Relaxed surfaces of CsZnInAs2 (P42/mmc)

Miller indices refer to the conventional cell with roughly a = 4.2 Å, c = 14.8 Å. A slab's termination, or an adsorbate's site, needn't be the most stable one. Unless it was free, the lattice is the bulk crystal's, which may come from another functional.

A (001) slab (8 As, 4 Cs, 4 In and 4 Zn atoms), relaxed in r2SCAN+rVV10:
20
Lattice="6.043 0 0 0 6.043 0 0 0 31.5923" pbc="T T F"
Cs 4.532 1.511 8.573
As 1.511 1.511 10.396
As 4.532 4.532 10.396
In 0.02 3.041 11.986
Zn 3.02 3.023 11.985
Zn 0.002 6.041 11.985
In 3.002 6.023 11.986
As 4.532 1.511 13.555
As 1.511 4.532 13.6
Cs 1.511 1.511 15.796
Cs 4.532 4.532 15.796
As 4.532 1.511 17.992
As 1.511 4.532 18.037
In 3.041 0.02 19.607
Zn 6.041 0.002 19.607
Zn 3.023 3.02 19.607
In 6.023 3.002 19.607
As 1.511 1.511 21.197
As 4.532 4.532 21.197
Cs 1.511 4.532 23.02

A (001) slab (4 As, 2 Cs, 2 In and 2 Zn atoms), relaxed in r2SCAN+rVV10 with the first 4 atoms held:
10
Lattice="4.2731 0 0 0 4.2731 0 0 0 29.3812" pbc="T T F"
Cs 2.137 0 13.585
As 0 2.137 15.796
Zn 0 0 17.388
In 2.137 2.137 17.388
As 2.137 0 8.312
Zn 0 0 9.87
In 2.137 2.137 9.889
As 0 2.137 11.54
As 2.137 0 19.01
Cs 0 2.137 20.851

A (103) slab (16 As, 8 Cs, 8 In and 8 Zn atoms), relaxed in r2SCAN+rVV10:
40
Lattice="4.2731 0 0 0 19.8934 0 0 0 27.8165" pbc="T T F"
In 2.137 12.875 8.343
Zn 0 3.036 8.439
As 2.137 10.295 8.731
As 0 0.401 8.868
As 2.137 4.132 8.942
Cs 0 7.176 8.952
As 0 14.099 9.112
Cs 2.137 17.362 9.057
Zn 0 11.425 9.843
In 2.137 1.624 9.893
In 2.137 10.132 11.448
Zn 0 0.231 11.492
As 2.137 7.551 12.012
As 0 17.464 12.105
Cs 0 4.433 12.2
Cs 2.137 14.426 12.296
As 0 11.34 12.486
As 2.137 1.384 12.585
Zn 0 8.74 13.09
In 2.137 18.697 13.123
In 2.137 7.322 14.693
Zn 0 17.279 14.727
As 2.137 4.741 15.232
As 0 14.679 15.331
Cs 2.137 11.593 15.521
Cs 0 1.693 15.616
As 0 8.556 15.712
As 2.137 18.468 15.805
Zn 0 5.895 16.325
In 2.137 15.887 16.368
In 2.137 4.502 17.923
Zn 0 14.595 17.973
As 0 11.92 18.704
Cs 2.137 8.657 18.76
As 2.137 1.994 18.875
As 0 5.725 18.949
Cs 0 18.843 18.865
As 2.137 15.724 19.085
Zn 0 3.09 19.377
In 2.137 13.144 19.474

A (105) slab (40 As, 20 Cs, 20 In and 20 Zn atoms), relaxed in r2SCAN+rVV10:
100
Lattice="8.5461 0 0 0 26.2276 0 0 0 28.7721" pbc="T T F"
Cs 2.136 0.511 8.292
Cs -0.001 13.46 8.257
As 2.161 16.241 8.69
As 6.38 16.239 8.688
As 4.285 3.188 8.848
As 8.535 3.187 8.851
In 2.129 18.821 9.029
In 6.418 18.818 9.026
Zn 0.002 5.839 9.14
Zn 4.271 5.836 9.138
As 2.138 6.798 9.881
As 6.409 6.777 9.886
As 4.275 19.834 10.033
In 2.137 4.119 10.129
In 6.41 4.095 10.142
Zn 0 17.02 10.056
Zn 4.273 17.008 10.05
As 8.545 19.828 10.073
Cs 4.27 9.616 10.735
Cs 0.004 9.543 10.842
Cs 6.411 22.873 10.799
Cs 2.135 22.798 10.889
As 2.136 12.662 11.161
As 6.409 12.666 11.161
In 2.145 15.317 11.247
In 6.404 15.319 11.247
As 0.024 25.746 11.184
As 4.25 25.754 11.181
Zn 0.005 2.342 11.302
Zn 4.267 2.34 11.3
In 6.412 0.49 12.385
In 2.136 0.502 12.478
Zn 0.002 13.556 12.492
Zn 4.272 13.553 12.465
As 0.002 16.218 12.566
As 4.274 16.227 12.562
As 2.134 3.131 12.666
As 6.408 3.111 12.661
Cs 8.544 6.143 13.123
Cs 4.271 6.167 13.106
Cs 2.139 19.247 13.205
Cs 6.409 19.264 13.194
In 2.13 11.83 13.734
In 6.419 11.84 13.735
Zn 0.003 24.952 13.687
Zn 4.27 24.96 13.682
As 2.137 9.193 13.809
As 6.401 9.202 13.75
As 4.278 22.244 13.752
As 8.544 22.238 13.782
As 0.005 12.807 15.02
As 4.271 12.813 14.99
In 2.146 23.211 15.037
In 6.403 23.221 15.038
As 2.128 25.849 15.022
As 6.41 25.858 14.964
Zn 4.276 10.099 15.085
Zn 8.543 10.091 15.09
Cs 4.271 2.681 15.65
Cs 2.136 15.787 15.578
Cs 6.412 15.804 15.567
Cs 8.544 2.656 15.666
As 2.135 5.712 16.112
As 6.407 5.692 16.106
As 0.001 18.824 16.21
As 4.275 18.833 16.206
In 6.409 8.321 16.294
Zn -0.001 21.498 16.307
Zn 4.275 21.495 16.28
In 2.139 8.334 16.387
Zn 4.278 6.481 17.47
Zn 8.54 6.483 17.472
In 2.131 19.732 17.525
In 6.418 19.734 17.525
As 4.297 9.305 17.588
As 8.523 9.297 17.591
As 2.136 22.385 17.611
As 6.409 22.389 17.611
Cs 6.408 12.253 17.883
Cs 4.277 25.508 17.93
Cs 2.138 12.178 17.973
Cs 8.543 25.435 18.037
In 2.137 4.728 18.63
In 6.41 4.705 18.643
As 0.002 15.217 18.739
As 4.272 15.223 18.699
Zn 0 18.043 18.722
Zn 4.273 18.031 18.716
As 2.136 2.047 18.886
As 6.411 2.026 18.891
Zn 4.275 2.985 19.632
Zn 8.544 2.987 19.634
In 2.145 16.233 19.746
In 6.403 16.23 19.743
As 0.012 5.635 19.924
As 4.262 5.637 19.922
As 2.106 18.812 20.084
As 6.434 18.81 20.083
Cs 6.409 8.312 20.48
Cs 4.272 21.591 20.515
